Relaxed point defects in Ag2HgSiSe4 (I-42m)

Each is one defect in a periodic cell, named by the atoms that it adds and removes. Nearby atoms may have rearranged, and its site needn't be the most stable one. Unless it was free, the lattice is the bulk crystal's, which may come from another functional.

One interstitial Si atom (Ag12Hg6Se24Si7, charge +3, atomic moments summing to 0.7 μB), loosely relaxed in r2SCAN+rVV10:
49
Lattice="2.9114 -8.7343 -5.9948 2.9114 8.7343 -5.9948 8.7343 -2.9114 5.9948" pbc="T T T"
Ag 8.633 -0.148 -9.149
Ag 5.664 -3.09 -8.987
Ag 5.869 2.952 -8.871
Se 7.092 -4.534 -7.351
Se 4.584 -1.304 -7.366
Se 10.277 -1.198 -7.357
Se 7.14 1.215 -7.423
Se 4.399 4.458 -7.369
Hg 3.083 2.411 -6.253
Si 5.718 -5.698 -5.952
Hg 8.601 -2.838 -5.976
Si 5.886 -0.031 -5.976
Hg 8.739 2.84 -6.049
Si 5.735 5.629 -5.95
Hg 2.875 -2.755 -5.9
Si 11.601 0.012 -5.949
Se 10.525 -4.266 -4.661
Se 4.452 -4.444 -4.558
Se 13.044 -1.182 -4.628
Se 7.247 4.578 -4.57
Se 4.391 6.953 -4.63
Se 7.154 -1.199 -4.487
Se 4.656 1.274 -4.536
Se 10.392 1.325 -4.54
Se 6.977 -6.843 -4.361
Ag 9.383 -6.171 -3.336
Ag 6.201 -3.18 -3.091
Ag 11.919 -2.766 -2.951
Ag 5.838 3.07 -3.041
Ag 3.243 -0.167 -2.935
Ag 8.591 0.326 -2.904
Se 10.058 4.376 -1.677
Se 9.937 -1.601 -1.646
Se 7.721 -4.463 -1.47
Se 4.267 -2.009 -1.424
Se 1.833 1.503 -1.363
Se 10.153 -7.512 -1.281
Se 7.328 1.741 -1.144
Si 8.86 -2.974 -0.187
Si 8.813 3.268 -0.19
Hg 4.501 -0.09 0.149
Se 7.455 -1.448 1.069
Si 7.727 0.911 1.096
Se 9.965 1.655 1.09
Se 10.064 -3.985 1.442
Ag 8.881 -5.783 2.902
Ag 5.819 -2.455 2.876
Ag 8.375 -0.753 3.449
Hg 8.715 -2.891 5.963

Se in place of one Ag atom (Ag11Hg6Se25Si6, charge +1), loosely relaxed in r2SCAN+rVV10:
48
Lattice="2.9114 -8.7343 -5.9948 2.9114 8.7343 -5.9948 8.7343 -2.9114 5.9948" pbc="T T T"
Ag 5.963 -2.71 -8.908
Se 6.247 3.089 -8.174
Se 7.082 -4.649 -7.566
Se 10.209 -1.291 -7.471
Se 4.415 -1.263 -7.425
Se 4.577 4.346 -6.984
Se 7.252 1.296 -6.917
Si 5.734 -5.833 -6.131
Hg 8.641 -3.079 -6.139
Si 5.657 -0.125 -5.915
Se 4.44 -4.522 -4.832
Se 13.091 -0.992 -4.778
Se 10.538 -4.405 -4.697
Se 4.485 7.251 -4.706
Se 7.034 -7.016 -4.644
Se 7.1 -1.322 -4.642
Se 10.414 1.184 -4.511
Se 4.474 1.262 -4.548
Se 7.199 4.736 -4.354
Ag 8.707 -5.52 -3.255
Ag 5.777 -3.023 -3.158
Ag 11.983 -2.698 -3.223
Ag 5.965 2.827 -3.08
Ag 5.682 -8.543 -2.99
Ag 2.854 -0.117 -3.013
Ag 8.671 -0.047 -2.949
Se 9.736 -7.436 -1.663
Se 9.974 -1.855 -1.559
Se 10.119 3.948 -1.568
Se 1.572 1.572 -1.512
Se 7.338 -4.247 -1.422
Se 4.215 -1.712 -1.429
Se 7.407 1.545 -1.341
Hg 11.415 -5.99 -0.218
Hg 11.354 5.868 -0.219
Si 8.642 -8.758 -0.132
Si 8.672 -2.999 -0.055
Si 8.751 2.863 -0.055
Hg 5.7 -0.059 0.073
Si 3.01 -2.811 0.152
Hg 11.15 -0.36 0.217
Hg 6.084 -5.567 0.521
Se 9.983 -4.285 1.328
Se 7.548 -1.575 1.346
Se 10.118 1.731 1.419
Ag 9.108 -6.123 3.037
Ag 8.772 0.153 3.01
Ag 6.138 -2.727 3.205

Se in place of one Hg atom (Ag12Hg5Se25Si6, charge +1, atomic moments summing to 0.7 μB), loosely relaxed in r2SCAN+rVV10:
48
Lattice="2.9114 -8.7343 -5.9948 2.9114 8.7343 -5.9948 8.7343 -2.9114 5.9948" pbc="T T T"
Ag 5.777 -2.806 -8.895
Se 7.139 -4.521 -7.452
Se 10.269 -1.226 -7.478
Se 7.051 1.245 -7.481
Se 4.563 4.391 -7.452
Se 4.46 -1.294 -7.31
Si 5.846 -5.783 -6.026
Hg 8.77 -2.978 -6.043
Si 5.833 -0.025 -6
Hg 8.646 2.744 -5.97
Se 12.807 -1.309 -4.725
Se 4.585 6.866 -4.702
Se 7.139 -7.071 -4.62
Se 4.632 -4.48 -4.569
Se 7.238 -1.197 -4.641
Se 4.607 1.286 -4.566
Se 10.439 1.356 -4.57
Se 7.268 4.631 -4.625
Se 10.445 -4.476 -4.534
Ag 5.706 -8.749 -3.224
Ag 2.904 -5.897 -3.211
Ag 6.055 -2.86 -3.073
Ag 5.92 3.026 -3.11
Ag 8.709 -5.677 -3.006
Ag 8.683 0.239 -2.973
Ag 11.685 -2.777 -2.862
Ag 2.908 0.304 -2.789
Se 4.177 -1.703 -1.582
Se 9.956 -7.432 -1.471
Se 9.875 -1.573 -1.449
Se 7.4 -4.212 -1.316
Se 7.312 1.648 -1.313
Se 10.055 4.033 -1.306
Se 1.504 1.697 -1.224
Si 8.652 -8.707 -0.07
Si 2.999 -3.059 -0.144
Si 8.712 -2.903 0.019
Hg 5.668 -0.169 0.01
Hg 11.62 -0.164 -0.039
Hg 11.545 -5.951 0.071
Si 8.642 2.792 0.124
Se 11.327 5.278 0.268
Se 10.163 -4.011 1.395
Se 7.463 -1.582 1.42
Se 10.087 1.608 1.421
Ag 9.028 -5.756 2.888
Ag 8.813 0.034 3.014
Ag 5.99 -2.832 3.162

Se in place of one Si atom (Ag12Hg6Se25Si5, charge +2), relaxed in r2SCAN+rVV10:
48
Lattice="2.9114 -8.7343 -5.9948 2.9114 8.7343 -5.9948 8.7343 -2.9114 5.9948" pbc="T T T"
Ag 5.766 -2.615 -9.044
Se 6.83 1.599 -7.771
Se 6.953 -4.528 -7.511
Se 4.285 -1.348 -7.428
Se 10.221 -1.304 -7.412
Se 4.418 4.487 -7.262
Hg 8.714 -3.17 -6.062
Hg 8.544 2.717 -6.149
Si 5.826 -5.891 -6.022
Se 5.915 -0.181 -5.99
Si 11.55 -0.034 -6.036
Hg 2.888 2.641 -5.872
Si 5.801 5.788 -5.95
Se 7.189 -7.092 -4.659
Se 4.717 -4.395 -4.658
Se 12.986 -1.162 -4.66
Se 10.292 1.313 -4.662
Se 10.454 -4.578 -4.6
Se 7.187 4.544 -4.64
Se 4.671 7.195 -4.544
Se 7.323 -1.432 -4.41
Se 4.8 1.342 -4.439
Ag 2.812 -5.266 -3.207
Ag 11.74 -2.818 -3.16
Ag 8.736 -5.714 -3.003
Ag 2.964 0.227 -3.003
Ag 5.832 -8.45 -2.858
Ag 8.87 0.04 -2.864
Ag 8.732 5.859 -2.93
Ag 5.979 -2.891 -2.808
Ag 5.993 3.124 -2.824
Se 9.909 -7.543 -1.511
Se 4.072 -1.695 -1.48
Se 10.05 -1.758 -1.375
Se 1.531 1.607 -1.351
Se 10.005 4.12 -1.446
Se 7.464 -4.294 -1.272
Se 7.422 1.545 -1.331
Hg 11.451 -6.027 -0.006
Hg 5.733 -0.213 -0.026
Si 8.775 2.815 0.006
Hg 11.597 5.659 0.016
Si 8.745 -2.979 0.09
Se 7.484 -1.64 1.444
Se 10.155 1.637 1.402
Se 10.108 -4.188 1.48
Ag 8.823 0.055 2.942
Ag 8.799 -5.905 2.962

Se in place of one Si atom (Ag12Hg6Se25Si5, charge +1, atomic moments summing to 0.7 μB), loosely relaxed in r2SCAN+rVV10:
48
Lattice="2.9114 -8.7343 -5.9948 2.9114 8.7343 -5.9948 8.7343 -2.9114 5.9948" pbc="T T T"
Ag 5.783 -2.659 -9.034
Se 6.874 1.534 -7.767
Se 6.975 -4.531 -7.509
Se 4.279 -1.354 -7.462
Se 10.222 -1.303 -7.392
Se 4.428 4.477 -7.269
Hg 8.555 2.689 -6.142
Si 5.817 -5.859 -6.017
Hg 8.679 -3.126 -6.032
Se 5.883 -0.166 -5.973
Si 11.561 -0.042 -6.03
Si 5.795 5.769 -5.953
Hg 2.904 2.66 -5.872
Se 7.202 -7.076 -4.685
Se 4.716 -4.361 -4.665
Se 12.998 -1.174 -4.661
Se 10.441 -4.56 -4.609
Se 10.316 1.303 -4.648
Se 7.205 4.548 -4.648
Se 4.67 7.175 -4.54
Se 7.32 -1.429 -4.383
Se 4.734 1.353 -4.386
Ag 2.832 -5.295 -3.224
Ag 11.713 -2.793 -3.16
Ag 8.743 -5.725 -3.025
Ag 2.921 0.221 -2.955
Ag 5.879 -8.467 -2.923
Ag 8.88 0.03 -2.867
Ag 6.004 3.126 -2.85
Ag 8.728 5.884 -2.926
Ag 5.967 -2.893 -2.773
Se 9.905 -7.545 -1.507
Se 4.059 -1.693 -1.47
Se 9.995 4.119 -1.452
Se 10.043 -1.75 -1.353
Se 7.473 -4.314 -1.268
Se 1.509 1.628 -1.322
Se 7.429 1.553 -1.347
Hg 5.75 -0.211 -0.051
Hg 11.463 -6.008 -0.044
Si 8.763 2.833 0.001
Hg 11.591 5.637 0.025
Si 8.742 -2.992 0.088
Se 7.485 -1.643 1.438
Se 10.13 1.648 1.39
Se 10.117 -4.185 1.474
Ag 8.812 -5.883 2.95
Ag 8.823 0.057 2.934

Ag in place of one Se atom (Ag13Hg6Se23Si6, charge +1), loosely relaxed in r2SCAN+rVV10:
48
Lattice="2.9114 -8.7343 -5.9948 2.9114 8.7343 -5.9948 8.7343 -2.9114 5.9948" pbc="T T T"
Ag 5.977 -2.775 -8.867
Se 7.107 -4.662 -7.483
Se 4.536 -1.132 -7.454
Se 10.275 -1.248 -7.248
Se 4.465 4.419 -7.054
Hg 8.748 1.904 -6.761
Ag 6.167 2.367 -6.241
Si 5.817 -5.842 -5.981
Hg 8.644 -3.123 -6.026
Si 5.874 5.84 -5.86
Si 5.677 0.006 -5.847
Se 10.545 1.463 -4.669
Se 7.287 4.508 -4.705
Se 7.237 -6.952 -4.572
Se 4.665 -4.389 -4.624
Se 10.522 -4.396 -4.602
Se 7.142 -1.225 -4.632
Se 13.062 -1.219 -4.53
Se 4.65 7.225 -4.488
Se 4.272 1.099 -4.388
Ag 5.876 2.887 -3.278
Ag 8.741 0.343 -3.209
Ag 6.073 -8.583 -2.995
Ag 2.827 -5.347 -3.048
Ag 8.941 -5.588 -2.947
Ag 5.967 -2.787 -2.889
Ag 11.574 -2.6 -2.891
Ag 2.441 -0.256 -2.787
Ag 8.604 5.832 -2.805
Se 10.029 -7.579 -1.537
Se 9.705 -1.563 -1.461
Se 10.1 4.12 -1.466
Se 7.326 -4.34 -1.354
Se 4.135 -1.635 -1.379
Se 7.411 1.681 -1.366
Se 1.526 1.678 -1.338
Hg 11.755 -6.008 -0.315
Si 8.595 -3.015 -0.041
Hg 5.818 -0.031 0.012
Si 8.766 2.935 -0.01
Hg 11.614 5.714 0.036
Si 8.828 -8.728 0.065
Hg 11.181 -0.291 0.277
Se 10.113 -4.253 1.162
Se 7.365 -1.749 1.432
Se 10.079 1.791 1.498
Ag 8.794 -0.073 2.76
Ag 9.165 -5.806 3.036

Ag in place of one Se atom (Ag13Hg6Se23Si6, charge -1), relaxed in r2SCAN+rVV10:
48
Lattice="2.9114 -8.7343 -5.9948 2.9114 8.7343 -5.9948 8.7343 -2.9114 5.9948" pbc="T T T"
Ag 5.894 -2.548 -8.772
Se 7.043 -4.528 -7.467
Se 10.366 -1.445 -7.319
Se 4.405 -1.171 -7.215
Se 4.416 4.38 -7.152
Ag 6.222 2.449 -6.597
Si 5.833 -5.79 -5.968
Si 11.617 -0.025 -5.979
Hg 14.405 -3.01 -5.861
Hg 8.405 -2.824 -5.949
Si 5.835 5.73 -5.903
Si 5.644 0.247 -5.826
Hg 2.693 2.651 -5.427
Se 10.31 1.423 -4.903
Se 7.412 -6.963 -4.805
Se 7.19 4.348 -4.754
Se 10.332 -4.415 -4.651
Se 4.752 -4.304 -4.61
Se 12.926 -1.22 -4.492
Se 7.141 -0.998 -4.506
Se 4.66 7.159 -4.536
Se 4.29 1.083 -4.074
Ag 6.563 -8.957 -3.389
Ag 2.78 -5.26 -3.265
Ag 11.789 2.609 -3.113
Ag 9.043 0.28 -3.001
Ag 5.856 2.941 -3.038
Ag 8.668 5.645 -3.023
Ag 6.349 -2.863 -2.93
Ag 11.545 -2.852 -2.918
Ag 8.729 -5.53 -2.849
Ag 2.506 -0.187 -2.494
Hg 5.649 -6.735 -1.893
Se 9.946 -7.572 -1.516
Se 4.17 -1.841 -1.444
Se 7.486 1.634 -1.372
Se 10.104 4.079 -1.43
Se 9.968 -1.535 -1.27
Se 1.428 1.735 -1.198
Se 7.363 -4.261 -1.074
Hg 11.529 -5.942 -0.18
Hg 5.879 -0.231 -0.169
Si 8.717 2.957 0.033
Si 8.741 -2.929 0.092
Se 10.063 -4.203 1.448
Se 7.463 -1.639 1.51
Se 10.103 1.89 1.529
Ag 8.874 0.068 2.869

Ag in place of one Se atom (Ag13Hg6Se23Si6, charge -3), relaxed in r2SCAN+rVV10:
48
Lattice="2.9114 -8.7343 -5.9948 2.9114 8.7343 -5.9948 8.7343 -2.9114 5.9948" pbc="T T T"
Ag 5.747 -2.4 -8.982
Ag 6.307 0.509 -8.106
Se 7.098 -4.473 -7.629
Se 10.043 -1.277 -7.466
Se 4.674 4.351 -7.467
Se 4.212 -1.489 -7.071
Hg 8.246 2.313 -7.059
Si 5.916 -5.766 -6.153
Si 11.241 0.06 -5.978
Hg 8.478 -2.91 -5.947
Hg 2.976 2.84 -5.949
Si 6.001 5.549 -5.942
Si 5.719 -0.104 -5.843
Se 4.649 -4.326 -4.953
Se 9.973 1.579 -4.873
Se 7.506 4.243 -4.871
Hg 3.53 -7.959 -4.807
Se 7.368 -6.894 -4.78
Se 10.485 -4.343 -4.634
Se 4.87 6.893 -4.568
Se 12.629 -0.808 -4.468
Se 7.08 -1.27 -4.355
Se 4.594 1.296 -4.375
Ag 5.959 -8.358 -3.162
Ag 3.508 -5.601 -3.023
Ag 12.123 -2.888 -3.01
Ag 6.142 3.104 -2.991
Ag 8.935 -5.509 -2.943
Ag 5.936 -3.23 -2.934
Ag 2.896 -0.043 -2.921
Ag 8.995 0.133 -2.936
Ag 11.377 2.661 -2.868
Ag 8.566 5.602 -2.831
Se 9.698 -7.735 -1.605
Se 4.229 -1.806 -1.449
Se 10.073 -1.68 -1.314
Se 1.603 1.565 -1.294
Se 7.517 1.624 -1.304
Se 7.506 -4.273 -1.182
Se 10.185 4.309 -1.192
Hg 10.948 -5.91 -0.266
Hg 5.785 -0.171 -0.042
Si 8.817 2.992 0.006
Si 8.713 -2.887 0.112
Se 7.4 -1.645 1.53
Se 10.123 1.749 1.454
Se 9.863 -4.22 1.587
Ag 8.924 -0.01 2.94

Ag in place of one Se atom (Ag13Hg6Se23Si6, charge -2, atomic moments summing to 0.7 μB), loosely relaxed in r2SCAN+rVV10:
48
Lattice="2.9114 -8.7343 -5.9948 2.9114 8.7343 -5.9948 8.7343 -2.9114 5.9948" pbc="T T T"
Ag 5.826 -2.427 -8.99
Ag 6.187 0.452 -8.104
Se 7.102 -4.477 -7.594
Se 10.08 -1.259 -7.532
Se 4.66 4.338 -7.509
Se 4.304 -1.446 -7.092
Hg 7.985 2.077 -6.715
Si 5.902 -5.751 -6.116
Si 11.288 0.058 -6.055
Hg 8.579 -2.935 -5.992
Si 5.95 5.555 -5.983
Si 5.707 -0.111 -5.758
Se 4.655 -4.314 -4.865
Se 10.001 1.563 -4.934
Se 7.438 4.235 -4.903
Hg 3.469 -7.963 -4.803
Se 7.319 -6.889 -4.722
Se 10.515 -4.335 -4.636
Se 4.901 6.939 -4.577
Se 7.14 -1.274 -4.39
Se 12.627 -0.718 -4.447
Se 4.536 1.297 -4.382
Ag 5.851 -8.248 -3.059
Ag 8.937 -5.481 -2.958
Ag 12.116 -2.845 -3.029
Ag 6.12 3.078 -3.002
Ag 3.622 -5.659 -2.919
Ag 5.988 -3.136 -2.885
Ag 2.83 0.016 -2.87
Ag 8.99 0.201 -2.942
Ag 11.435 2.739 -2.94
Ag 8.611 5.605 -2.899
Se 9.764 -7.7 -1.647
Se 4.199 -1.783 -1.458
Se 10.049 -1.713 -1.389
Se 1.561 1.604 -1.256
Se 7.504 1.629 -1.298
Se 7.464 -4.355 -1.187
Se 10.187 4.305 -1.221
Hg 11.061 -6.012 -0.151
Si 8.7 -2.939 0.038
Hg 5.757 -0.17 -0.024
Hg 11.649 -0.077 -0.025
Si 8.834 2.987 -0.003
Se 10.163 1.746 1.43
Se 9.949 -4.224 1.508
Se 7.43 -1.678 1.488
Ag 8.956 -0.03 2.879

Ag in place of one Hg atom (Ag13Hg5Se24Si6, charge -1), relaxed in r2SCAN+rVV10:
48
Lattice="2.9114 -8.7343 -5.9948 2.9114 8.7343 -5.9948 8.7343 -2.9114 5.9948" pbc="T T T"
Ag 5.847 -2.776 -8.996
Se 7.029 -4.594 -7.465
Se 7.045 1.207 -7.468
Se 4.466 -1.317 -7.342
Se 10.296 -1.298 -7.338
Se 4.496 4.491 -7.346
Si 5.791 -5.877 -6.006
Hg 8.668 -3.068 -6.045
Si 5.801 -0.041 -5.994
Si 11.628 -0.04 -5.961
Hg 8.623 2.75 -5.982
Si 5.794 5.781 -5.963
Se 13.019 -1.234 -4.66
Se 7.17 -7.049 -4.6
Se 4.613 -4.499 -4.594
Se 10.438 -4.506 -4.596
Se 7.182 -1.237 -4.624
Se 4.596 1.32 -4.601
Se 10.419 1.331 -4.575
Se 7.205 4.592 -4.607
Se 4.574 7.129 -4.634
Ag 5.905 -8.726 -3.067
Ag 2.936 -5.717 -3.001
Ag 8.772 -5.676 -2.984
Ag 5.932 -2.834 -3.009
Ag 11.787 -2.809 -3.045
Ag 8.754 0.133 -2.965
Ag 5.935 2.989 -3.024
Ag 2.923 0.186 -2.947
Se 9.934 -7.514 -1.47
Se 4.109 -1.697 -1.466
Se 9.951 -1.699 -1.466
Se 9.97 4.123 -1.438
Se 7.383 -4.231 -1.335
Se 1.529 1.558 -1.266
Se 7.354 1.579 -1.333
Hg 11.548 -5.99 -0.024
Si 8.71 -2.951 0.015
Hg 5.702 -0.149 -0.016
Hg 11.543 -0.116 -0.032
Si 8.721 2.878 -0.028
Ag 11.522 5.656 0.01
Se 10.102 -4.139 1.385
Se 7.507 -1.596 1.409
Se 10.059 1.66 1.384
Ag 8.843 -5.74 2.997
Ag 8.88 0.03 3.017
Ag 5.888 -2.807 3.075

Hg in place of one Se atom (Ag12Hg7Se23Si6, charge +2), relaxed in r2SCAN+rVV10:
48
Lattice="2.9114 -8.7343 -5.9948 2.9114 8.7343 -5.9948 8.7343 -2.9114 5.9948" pbc="T T T"
Ag 5.792 -2.775 -8.926
Se 7.016 -4.612 -7.53
Hg 7.108 1.288 -7.454
Se 4.439 -1.289 -7.333
Se 10.137 -1.237 -7.32
Se 4.573 4.341 -7.301
Hg 8.66 -3.2 -6.077
Si 5.803 -5.84 -6.017
Si 11.59 -0.019 -6.022
Si 5.813 5.774 -6.001
Si 5.616 -0.202 -5.769
Se 4.676 -4.384 -4.651
Se 7.226 -1.263 -4.651
Se 12.969 -1.229 -4.652
Se 7.217 -6.974 -4.635
Se 10.497 -4.437 -4.618
Se 4.544 7.078 -4.605
Se 4.505 1.277 -4.522
Se 10.396 1.277 -4.545
Se 7.126 4.584 -4.537
Ag 6.078 -8.777 -3.286
Ag 2.888 -5.505 -3.246
Ag 8.887 -5.679 -3.033
Ag 5.952 -2.788 -2.956
Ag 11.764 -2.778 -2.996
Ag 5.91 2.892 -3.004
Ag 2.799 0.069 -2.902
Ag 8.699 0.1 -2.927
Ag 8.665 5.974 -2.836
Se 9.934 -7.554 -1.518
Se 9.975 4.114 -1.509
Se 7.492 -4.194 -1.438
Se 4.131 -1.678 -1.442
Se 9.946 -1.678 -1.443
Se 1.512 1.643 -1.325
Se 7.376 1.597 -1.306
Hg 11.553 5.681 -0.087
Hg 11.45 -6.019 -0.019
Si 8.732 -2.942 0.034
Hg 5.767 -0.152 0.017
Hg 11.472 -0.12 0.007
Si 8.736 2.882 -0.003
Hg 6.024 -5.627 0.238
Se 10.065 -4.202 1.402
Se 7.461 -1.678 1.448
Se 10.092 1.699 1.399
Ag 8.829 0.023 2.889
Ag 8.92 -5.895 3.069

Hg in place of one Se atom (Ag12Hg7Se23Si6, charge -2), relaxed in r2SCAN+rVV10:
48
Lattice="2.9114 -8.7343 -5.9948 2.9114 8.7343 -5.9948 8.7343 -2.9114 5.9948" pbc="T T T"
Hg 5.678 -0.043 -11.078
Ag 5.824 -2.606 -8.9
Hg 6.318 0.511 -8.381
Se 7.063 -4.641 -7.626
Se 10.183 -1.309 -7.369
Se 4.649 4.459 -7.363
Se 4.178 -1.546 -7.12
Si 5.847 -5.854 -6.074
Hg 8.424 -2.965 -6.064
Si 5.634 -0.113 -5.98
Si 11.311 0.134 -5.928
Hg 2.968 2.922 -5.869
Se 4.717 -4.306 -4.862
Se 10.004 1.679 -4.926
Se 7.577 4.225 -4.912
Se 7.382 -6.888 -4.715
Se 10.424 -4.336 -4.658
Se 7.126 -1.182 -4.548
Se 4.61 1.302 -4.455
Se 4.959 6.892 -4.484
Se 12.624 -0.822 -4.377
Ag 6.16 -8.524 -3.159
Ag 3.207 -5.466 -3.15
Ag 6.172 3.113 -3.054
Ag 6.09 -3.036 -2.967
Ag 8.995 0.214 -3.032
Ag 9 -5.574 -2.892
Ag 11.784 -2.866 -2.884
Ag 11.439 2.669 -2.937
Ag 8.604 5.622 -2.907
Ag 2.946 0.119 -2.829
Se 9.841 -7.681 -1.496
Se 4.293 -1.742 -1.454
Hg 5.351 -6.322 -1.314
Se 10.04 -1.533 -1.285
Se 7.546 1.662 -1.323
Se 7.562 -4.209 -1.216
Se 10.192 4.296 -1.186
Se 1.514 1.447 -1.117
Hg 10.993 -5.929 0.018
Hg 5.833 -0.104 -0.02
Si 3.196 -3.124 0.064
Si 8.743 -2.835 0.114
Si 8.793 2.99 0.06
Se 7.442 -1.595 1.541
Se 10.077 1.749 1.515
Se 9.929 -4.11 1.632
Ag 9.014 -0.091 3.05

Hg in place of one Se atom (Ag12Hg7Se23Si6, charge +1, atomic moments summing to 0.6 μB), relaxed in r2SCAN+rVV10:
48
Lattice="2.9114 -8.7343 -5.9948 2.9114 8.7343 -5.9948 8.7343 -2.9114 5.9948" pbc="T T T"
Ag 5.807 -2.774 -8.879
Se 7.042 -4.649 -7.542
Hg 7.117 1.322 -7.443
Se 4.332 -1.375 -7.332
Se 10.121 -1.256 -7.287
Se 4.597 4.338 -7.251
Si 5.804 -5.846 -6.024
Hg 8.537 -3.138 -5.997
Si 11.57 -0.034 -5.989
Si 5.84 5.77 -5.954
Si 5.634 -0.164 -5.934
Se 4.675 -4.387 -4.674
Se 10.469 -4.43 -4.658
Se 7.236 -6.965 -4.642
Se 7.137 -1.266 -4.622
Se 12.946 -1.254 -4.606
Se 10.415 1.331 -4.574
Se 7.222 4.594 -4.575
Se 4.556 7.08 -4.564
Se 4.537 1.224 -4.493
Ag 6.111 -8.762 -3.268
Ag 2.874 -5.478 -3.248
Ag 5.959 2.926 -3.077
Ag 8.93 -5.687 -3.009
Ag 11.69 -2.795 -2.955
Ag 8.726 0.105 -3.011
Ag 5.895 -2.795 -2.916
Ag 2.791 0.068 -2.908
Ag 11.852 2.803 -2.891
Ag 8.668 5.971 -2.797
Se 9.918 -7.616 -1.518
Se 7.552 -4.136 -1.467
Se 10.003 4.116 -1.497
Se 4.111 -1.652 -1.413
Se 9.952 -1.599 -1.396
Se 1.499 1.631 -1.315
Se 7.4 1.601 -1.347
Hg 11.411 -6.031 -0.054
Hg 5.972 -5.722 -0.068
Si 8.746 -2.916 0.044
Hg 5.789 -0.127 0.005
Si 8.734 2.885 -0.015
Hg 11.55 5.687 -0.024
Hg 11.541 -0.172 0.124
Se 10.041 -4.207 1.413
Se 10.107 1.722 1.393
Se 7.449 -1.671 1.459
Ag 8.858 0.028 2.864

Hg in place of one Se atom (Ag12Hg7Se23Si6, charge -1, atomic moments summing to 0.6 μB), loosely relaxed in r2SCAN+rVV10:
48
Lattice="2.9114 -8.7343 -5.9948 2.9114 8.7343 -5.9948 8.7343 -2.9114 5.9948" pbc="T T T"
Hg 5.696 -0.079 -11.417
Ag 5.823 -2.527 -8.936
Hg 6.314 0.475 -8.408
Se 7.004 -4.591 -7.575
Se 10.191 -1.329 -7.362
Se 4.589 4.444 -7.329
Se 4.167 -1.571 -7.125
Hg 8.243 2.329 -6.938
Si 5.815 -5.837 -6.036
Hg 8.496 -3.057 -6.02
Si 11.435 0.025 -5.963
Si 5.984 5.69 -5.957
Si 5.576 -0.185 -5.948
Se 10.196 1.514 -4.821
Se 7.429 4.401 -4.819
Se 7.33 -6.904 -4.699
Se 4.688 -4.367 -4.708
Se 10.436 -4.381 -4.613
Se 7.168 -1.16 -4.619
Se 12.867 -0.956 -4.462
Se 4.62 1.331 -4.522
Se 4.868 7.081 -4.513
Ag 6.16 -8.403 -2.985
Ag 8.941 0.22 -2.965
Ag 11.604 2.767 -2.966
Ag 6.085 3.131 -3.031
Ag 8.917 -5.566 -2.861
Ag 3.346 -5.514 -2.862
Ag 6.135 -2.899 -2.948
Ag 11.894 -2.856 -2.935
Ag 2.916 0.188 -2.891
Ag 8.691 5.794 -2.944
Se 9.875 -7.674 -1.523
Se 4.201 -1.714 -1.493
Se 10.007 -1.633 -1.385
Se 7.471 1.664 -1.337
Se 10.125 4.264 -1.292
Se 7.451 -4.253 -1.2
Se 1.506 1.529 -1.188
Hg 5.766 -0.143 -0.038
Si 8.761 2.968 0.028
Hg 11.122 -6.079 0.118
Si 8.719 -2.904 0.059
Hg 11.575 -0.091 0.07
Se 7.483 -1.573 1.475
Se 10.119 1.777 1.452
Se 9.991 -4.116 1.558
Ag 9.015 -0.019 2.963

Hg in place of one Ag atom (Ag11Hg7Se24Si6, charge +1), relaxed in r2SCAN+rVV10:
48
Lattice="2.9114 -8.7343 -5.9948 2.9114 8.7343 -5.9948 8.7343 -2.9114 5.9948" pbc="T T T"
Ag 5.826 -2.802 -8.936
Se 7.013 -4.612 -7.437
Se 7.096 1.184 -7.448
Se 4.454 -1.315 -7.334
Se 10.298 -1.327 -7.324
Se 4.436 4.509 -7.321
Si 5.804 -5.895 -5.97
Hg 8.647 -3.082 -6.017
Si 5.767 -0.039 -5.977
Si 11.613 -0.026 -5.988
Hg 8.678 2.796 -5.981
Si 5.839 5.782 -5.989
Se 7.184 -7.061 -4.59
Se 10.44 -4.494 -4.591
Se 4.624 -4.437 -4.602
Se 12.989 -1.283 -4.631
Se 7.175 -1.231 -4.641
Se 10.407 1.291 -4.568
Se 4.604 1.354 -4.595
Se 7.196 4.587 -4.606
Se 4.594 7.078 -4.577
Ag 5.956 -8.732 -3.066
Hg 2.96 -5.694 -2.974
Ag 8.786 -5.677 -2.986
Ag 5.965 -2.786 -2.966
Ag 11.741 -2.844 -2.99
Ag 8.709 0.126 -2.962
Ag 2.943 0.188 -2.968
Ag 5.931 3.004 -2.999
Se 9.942 -7.521 -1.469
Se 4.109 -1.666 -1.47
Se 9.911 -1.698 -1.483
Se 9.945 4.11 -1.476
Se 7.392 -4.238 -1.349
Se 1.531 1.599 -1.317
Se 7.361 1.602 -1.331
Hg 11.599 5.603 -0.066
Hg 11.476 -5.922 -0.044
Si 8.702 -2.954 0.014
Hg 5.738 -0.154 -0.007
Hg 11.475 -0.207 0.019
Si 8.709 2.862 0.012
Se 10.098 -4.113 1.405
Se 7.509 -1.593 1.41
Se 10.101 1.673 1.38
Ag 8.829 -5.759 2.933
Ag 5.869 -2.777 3.039
Ag 8.847 0.07 2.969
